Relaxed structures from a DFT study of CH3CCCCH3 adsorbed on Al/Rh-terminated RhAl(110)

They can include metastable forms and reference structures, such as a clean host or a free molecule. Learned potentials proposed many of the starting structures, and made any amorphous part.

A slab (Al32C5H6Rh32), relaxed in rev-vdW-DF2 with the first 32 atoms held:
75
Lattice="10.3569 0 0 -3.4523 9.7646 0 0 0 22.5" pbc="T T F"
Rh 0.863 1.221 6
Al 3.452 1.221 6
Rh 6.042 1.221 6
Al 8.631 1.221 6
Al 0 3.662 6
Rh 2.589 3.662 6
Al 5.178 3.662 6
Rh 7.768 3.662 6
Rh -0.863 6.103 6
Al 1.726 6.103 6
Rh 4.315 6.103 6
Al 6.905 6.103 6
Al -1.726 8.544 6
Rh 0.863 8.544 6
Al 3.452 8.544 6
Rh 6.042 8.544 6
Al 0 0 8.114
Rh 2.589 0 8.114
Al 5.178 0 8.114
Rh 7.768 0 8.114
Rh -0.863 2.441 8.114
Al 1.726 2.441 8.114
Rh 4.315 2.441 8.114
Al 6.905 2.441 8.114
Al -1.726 4.882 8.114
Rh 0.863 4.882 8.114
Al 3.452 4.882 8.114
Rh 6.042 4.882 8.114
Rh -2.589 7.324 8.114
Al 0 7.324 8.114
Rh 2.589 7.324 8.114
Al 5.179 7.324 8.114
Rh 0.85 1.236 10.17
Al 3.452 1.222 10.25
Rh 6.049 1.204 10.219
Al 8.631 1.23 10.224
Al 0 3.662 10.249
Rh 2.586 3.668 10.185
Al 5.178 3.662 10.236
Rh 7.771 3.656 10.185
Rh -0.85 6.088 10.17
Al 1.726 6.094 10.224
Rh 4.308 6.12 10.219
Al 6.905 6.102 10.25
Al -1.726 8.544 10.218
Al 3.452 8.544 10.249
Rh 6.038 8.535 10.208
Rh 0.867 8.553 10.208
Rh 2.522 0.014 12.229
Rh 9.487 2.421 12.248
Rh 4.296 2.467 12.246
Rh 0.87 4.903 12.248
Rh 6.061 4.856 12.246
Rh -2.522 7.309 12.229
Rh 2.637 7.325 12.29
Rh 4.268 9.763 12.29
Al 6.877 2.415 12.447
Al 1.718 2.456 12.412
Al -1.717 4.867 12.412
Al 3.48 4.908 12.447
Al 0.025 7.352 12.374
Al 6.879 9.737 12.374
Al 5.016 0.08 12.677
Al 5.341 7.244 12.678
C 3.452 8.544 13.911
C 2.097 8.545 14.149
C 4.808 8.543 14.149
H 0.367 7.821 15.24
H 6.537 9.27 15.24
C 1.448 7.974 15.383
C 5.456 9.115 15.383
H 8.456 0.311 15.679
H 1.899 7.013 15.678
H 5.34 8.405 16.219
H 1.566 8.684 16.219

A slab (Al32C5H6Rh32), relaxed in rev-vdW-DF2 with the first 32 atoms held:
75
Lattice="10.3569 0 0 -3.4523 9.7646 0 0 0 22.5" pbc="T T F"
Rh 0.863 1.221 6
Al 3.452 1.221 6
Rh 6.042 1.221 6
Al 8.631 1.221 6
Al 0 3.662 6
Rh 2.589 3.662 6
Al 5.178 3.662 6
Rh 7.768 3.662 6
Rh -0.863 6.103 6
Al 1.726 6.103 6
Rh 4.315 6.103 6
Al 6.905 6.103 6
Al -1.726 8.544 6
Rh 0.863 8.544 6
Al 3.452 8.544 6
Rh 6.042 8.544 6
Al 0 0 8.114
Rh 2.589 0 8.114
Al 5.178 0 8.114
Rh 7.768 0 8.114
Rh -0.863 2.441 8.114
Al 1.726 2.441 8.114
Rh 4.315 2.441 8.114
Al 6.905 2.441 8.114
Al -1.726 4.882 8.114
Rh 0.863 4.882 8.114
Al 3.452 4.882 8.114
Rh 6.042 4.882 8.114
Rh -2.589 7.324 8.114
Al 0 7.324 8.114
Rh 2.589 7.324 8.114
Al 5.179 7.324 8.114
Rh 0.882 1.218 10.2
Rh 6.031 1.228 10.182
Al 8.625 1.23 10.239
Rh 2.602 3.647 10.18
Al -0.002 3.668 10.237
Al 5.175 3.655 10.248
Rh 7.767 3.68 10.207
Al 1.73 6.091 10.223
Rh 4.316 6.098 10.172
Al 6.903 6.09 10.239
Rh 6.044 8.542 10.185
Rh 0.842 8.553 10.195
Al 3.45 8.551 10.223
Al 3.444 1.215 10.267
Rh -0.879 6.118 10.251
Al -1.734 8.55 10.264
Rh 7.73 0.019 12.241
Rh 9.478 2.467 12.241
Rh 0.892 4.858 12.224
Rh 5.994 4.894 12.235
Rh 2.6 7.333 12.213
Rh 4.303 2.42 12.271
Rh 7.58 7.397 12.299
Al 5.161 0.001 12.396
Al 10.272 0.065 12.428
Al 6.901 2.458 12.42
Al 3.44 4.882 12.417
Al 0.108 7.296 12.382
Al 5.091 7.352 12.424
Rh -0.975 9.723 12.375
Al 1.718 2.423 12.456
Al -1.665 4.879 12.648
C -1.509 7.391 14.009
C -2.171 6.192 14.139
C -0.706 8.467 14.101
H 6.499 5.144 15.033
H 1.165 9.075 15.034
C 7.226 5.93 15.285
C 0.139 8.786 15.311
H 6.674 6.837 15.58
H -0.307 9.646 15.837
H 0.191 7.933 16.008
H 7.802 5.581 16.16

A slab (Al32C5H6Rh32), relaxed in rev-vdW-DF2 with the first 32 atoms held:
75
Lattice="10.3569 0 0 -3.4523 9.7646 0 0 0 22.5" pbc="T T F"
Rh 0.863 1.221 6
Al 3.452 1.221 6
Rh 6.042 1.221 6
Al 8.631 1.221 6
Al 0 3.662 6
Rh 2.589 3.662 6
Al 5.178 3.662 6
Rh 7.768 3.662 6
Rh -0.863 6.103 6
Al 1.726 6.103 6
Rh 4.315 6.103 6
Al 6.905 6.103 6
Al -1.726 8.544 6
Rh 0.863 8.544 6
Al 3.452 8.544 6
Rh 6.042 8.544 6
Al 0 0 8.114
Rh 2.589 0 8.114
Al 5.178 0 8.114
Rh 7.768 0 8.114
Rh -0.863 2.441 8.114
Al 1.726 2.441 8.114
Rh 4.315 2.441 8.114
Al 6.905 2.441 8.114
Al -1.726 4.882 8.114
Rh 0.863 4.882 8.114
Al 3.452 4.882 8.114
Rh 6.042 4.882 8.114
Rh -2.589 7.324 8.114
Al 0 7.324 8.114
Rh 2.589 7.324 8.114
Al 5.179 7.324 8.114
Rh 0.856 1.233 10.197
Rh 6.053 1.202 10.21
Al 8.619 1.207 10.237
Al 0.01 3.678 10.232
Rh 2.585 3.662 10.194
Al 5.171 3.672 10.246
Rh 7.787 3.654 10.198
Rh -0.843 6.095 10.181
Rh 4.304 6.116 10.193
Al 6.899 6.085 10.224
Al -1.701 8.534 10.245
Rh 6.024 8.536 10.176
Rh 0.852 8.568 10.225
Al 3.448 1.225 10.255
Al 1.737 6.116 10.256
Al 3.452 8.549 10.277
Rh 7.784 7.231 12.217
Al 6.965 9.558 12.232
Rh 2.61 0.024 12.324
Rh 9.433 2.414 12.283
Rh 4.299 2.451 12.255
Rh 0.877 4.868 12.253
Rh 6.029 4.911 12.251
Rh 2.607 7.36 12.28
Rh 7.851 0.141 12.419
Al 6.826 2.523 12.397
Al 3.463 4.9 12.442
Al 0.008 7.314 12.413
Al 5.225 0.021 12.482
Al 1.716 2.436 12.484
Al 8.627 4.848 12.467
Al 5.175 7.351 12.486
C -0.099 1.237 13.778
C 1.162 0.649 13.923
C 8.885 1.216 14.051
H -1.292 8.895 15.133
H 7.178 1.91 15.221
C -1.977 9.743 15.249
C 8.234 1.631 15.342
H -2.901 9.392 15.741
H 8.773 2.473 15.807
H 1.958 0.713 15.916
H 8.265 0.777 16.041

A slab (Al32C5H6Rh32), relaxed in rev-vdW-DF2 with the first 32 atoms held:
75
Lattice="10.3569 0 0 -3.4523 9.7646 0 0 0 22.5" pbc="T T F"
Rh 0.863 1.221 6
Al 3.452 1.221 6
Rh 6.042 1.221 6
Al 8.631 1.221 6
Al 0 3.662 6
Rh 2.589 3.662 6
Al 5.178 3.662 6
Rh 7.768 3.662 6
Rh -0.863 6.103 6
Al 1.726 6.103 6
Rh 4.315 6.103 6
Al 6.905 6.103 6
Al -1.726 8.544 6
Rh 0.863 8.544 6
Al 3.452 8.544 6
Rh 6.042 8.544 6
Al 0 0 8.114
Rh 2.589 0 8.114
Al 5.178 0 8.114
Rh 7.768 0 8.114
Rh -0.863 2.441 8.114
Al 1.726 2.441 8.114
Rh 4.315 2.441 8.114
Al 6.905 2.441 8.114
Al -1.726 4.882 8.114
Rh 0.863 4.882 8.114
Al 3.452 4.882 8.114
Rh 6.042 4.882 8.114
Rh -2.589 7.324 8.114
Al 0 7.324 8.114
Rh 2.589 7.324 8.114
Al 5.179 7.324 8.114
Rh 0.847 1.227 10.193
Al 3.441 1.224 10.246
Rh 6.063 1.216 10.21
Rh 2.588 3.666 10.194
Rh 7.742 3.664 10.226
Rh -0.849 6.087 10.181
Al 1.715 6.088 10.232
Rh 4.302 6.105 10.197
Al 6.922 6.083 10.245
Rh 0.877 8.529 10.198
Al -1.711 8.555 10.224
Al 3.461 8.56 10.237
Rh 6.043 8.564 10.175
Al 8.627 1.22 10.277
Al -0.008 3.647 10.256
Al 5.173 3.665 10.255
Rh -2.496 7.339 12.217
Al 5.394 7.336 12.231
Rh 2.558 0.002 12.251
Rh 9.466 2.412 12.28
Rh 4.301 2.454 12.255
Rh 0.881 4.875 12.253
Rh 6.027 4.854 12.325
Rh 2.594 7.39 12.283
Al 5.075 0.047 12.397
Al 1.714 2.425 12.442
Al -1.714 4.879 12.413
Rh 4.21 9.639 12.419
Al 6.9 2.39 12.482
Al 3.454 4.894 12.485
Al 0.031 7.339 12.467
Al 6.878 9.759 12.486
C 3.979 7.005 13.777
C 4.955 6.013 13.923
C 3.543 8.307 14.051
H 6.692 5.51 15.146
C 5.694 5.952 15.247
H 2.324 9.687 15.222
C 2.936 8.782 15.342
H 5.795 6.961 15.686
H 2.32 7.994 15.806
H 5.118 5.33 15.953
H 3.751 9.034 16.043

A slab (Al32C5H6Rh32), relaxed in rev-vdW-DF2 with the first 32 atoms held:
75
Lattice="10.3569 0 0 -3.4523 9.7646 0 0 0 22.5" pbc="T T F"
Rh 0.863 1.221 6
Al 3.452 1.221 6
Rh 6.042 1.221 6
Al 8.631 1.221 6
Al 0 3.662 6
Rh 2.589 3.662 6
Al 5.178 3.662 6
Rh 7.768 3.662 6
Rh -0.863 6.103 6
Al 1.726 6.103 6
Rh 4.315 6.103 6
Al 6.905 6.103 6
Al -1.726 8.544 6
Rh 0.863 8.544 6
Al 3.452 8.544 6
Rh 6.042 8.544 6
Al 0 0 8.114
Rh 2.589 0 8.114
Al 5.178 0 8.114
Rh 7.768 0 8.114
Rh -0.863 2.441 8.114
Al 1.726 2.441 8.114
Rh 4.315 2.441 8.114
Al 6.905 2.441 8.114
Al -1.726 4.882 8.114
Rh 0.863 4.882 8.114
Al 3.452 4.882 8.114
Rh 6.042 4.882 8.114
Rh -2.589 7.324 8.114
Al 0 7.324 8.114
Rh 2.589 7.324 8.114
Al 5.179 7.324 8.114
Rh 0.84 1.245 10.2
Al 3.451 1.22 10.225
Rh 6.054 1.218 10.208
Rh 7.792 3.616 10.234
Al 0.006 3.674 10.248
Rh 2.583 3.675 10.177
Al 5.177 3.663 10.241
Rh -0.861 6.096 10.183
Al 1.734 6.112 10.248
Rh 4.316 6.109 10.188
Al 6.906 6.096 10.239
Al -1.721 8.54 10.238
Rh 0.87 8.534 10.174
Rh 6.028 8.548 10.196
Al 8.63 1.216 10.267
Al 3.458 8.545 10.263
Rh 4.271 2.443 12.227
Rh 0.88 4.895 12.248
Rh 6.045 4.89 12.238
Rh -0.841 9.756 12.235
Rh 7.85 0.026 12.336
Rh -2.569 7.301 12.25
Rh 2.6 7.337 12.268
Rh -0.744 2.418 12.426
Al 1.776 2.428 12.423
Al 3.465 4.893 12.428
Al 8.622 4.882 12.38
Al 0.012 7.325 12.439
Al -3.371 9.69 12.382
Al 1.719 9.758 12.367
Al 6.765 2.467 12.527
Al 5.188 7.328 12.457
C 7.358 1.2 14.105
C 8.549 1.867 14.266
C -0.737 2.567 14.5
H 5.565 0.381 15.019
C 6.593 0.667 15.296
H 0.168 4.278 15.402
H 1.096 2.788 15.567
C 0.069 3.193 15.566
H 3.634 9.537 15.708
H 6.526 1.428 16.091
H -0.38 3.014 16.555
